La2Al2Te (R-3m)

This crystal was modelled from La2Al2Se (R-3m; itself a constructed crystal) by replacing Se by Te.

Structure relaxed by r2SCAN in our DFT code. Relaxed separately: the hybrid HSE06 (our DFT code).

Computing times, on virtual CPUs of a shared AMD EPYC server
Method | k-points | One run
r2SCAN (our DFT code) | 10×10×10 | 72 s on 1 CPU
mBEEF (VASP) | 10×10×10 | not given
rSCAN (GPAW) | 10×10×10 | not given
HSE06 (our DFT code) | 8×8×8 | 38 s on 6 CPUs
One run is the wall time to compute the 5-atom cell from scratch, at fixed geometry with those k-points, plus any analysis of its bands, orbitals and charges, which differs between methods.

The plasma energy is the unscreened one, from the bands' slopes on the Fermi surface, which was sampled on a fine grid of its own, and not on the k-mesh. It is not the plasmon's energy, which is shifted by transitions between bands. Among metals that have been measured, Drude fits to optical data mostly come within 10% of such values for simple and noble metals. They are up to about 40% lower for transition metals and their compounds, and lower still for strongly correlated ones. The mean over directions is a root mean square. The resistivity is only the part that phonons cause in a perfect, ordered crystal, by the Boltzmann equation with harmonic phonons and no thermal expansion. In tests, half of 74 compounds measured 1.1 to 2 times r2SCAN's value, or 1.2 to 2.1 times PBEsol's, in part from their defects. A quarter measured more, carbides often several times as much, and a few about a third less than was computed. The mean over directions is the inverse of the mean conductivity, and is near a polycrystal's value. HSE06 tends to make a metal's bands too wide and its moments too large, so a GGA is often nearer to measurement. A review of the runs doubts the Drude plasma energy (mean over directions) from PBEsol (our DFT code), as the k-mesh, or the interpolation on it, may be too coarse.

Property | Method and value
Formation energy (eV/atom) | r2SCAN gives −1.098, HSE06 gives −1.124
Volume per atom (Å³) | r2SCAN gives 29.14, HSE06 gives 28.74
Resistivity from phonons at 300 K (mean over directions), in μΩ cm | r2SCAN gives 62.9
Drude plasma energy (mean over directions), in eV | r2SCAN gives 2.59

It has no band gap in r2SCAN. It has none in HSE06 either.

At 0 K, r2SCAN finds no imaginary vibration in a supercell of 320 atoms.

The crystal is trigonal (R-3m). Its primitive cell in extended XYZ format, in Å:
5
Lattice="4.4551 0 0 -2.2276 -3.8583 0 0 2.5722 -8.4773" pbc="T T T"
Al 2.228 -1.286 -4.103
Al 0 0 -4.374
Te 0 0 0
La 2.228 1.286 -6.45
La 0 -2.572 -2.027